Relaxed crystal structures

Ag2BeSiTe4 (I-42m), relaxed in r2SCAN:
{"group": "I-42m", "cell": {"a": 5.869, "c": 13.121}, "sites": [["Be", "2a", 0, 0, 0], ["Si", "2b", 0, 0, 0.5], ["Ag", "4d", 0, 0.5, 0.25], ["Te", "8i", 0.2463, 0.2463, 0.1107]]}
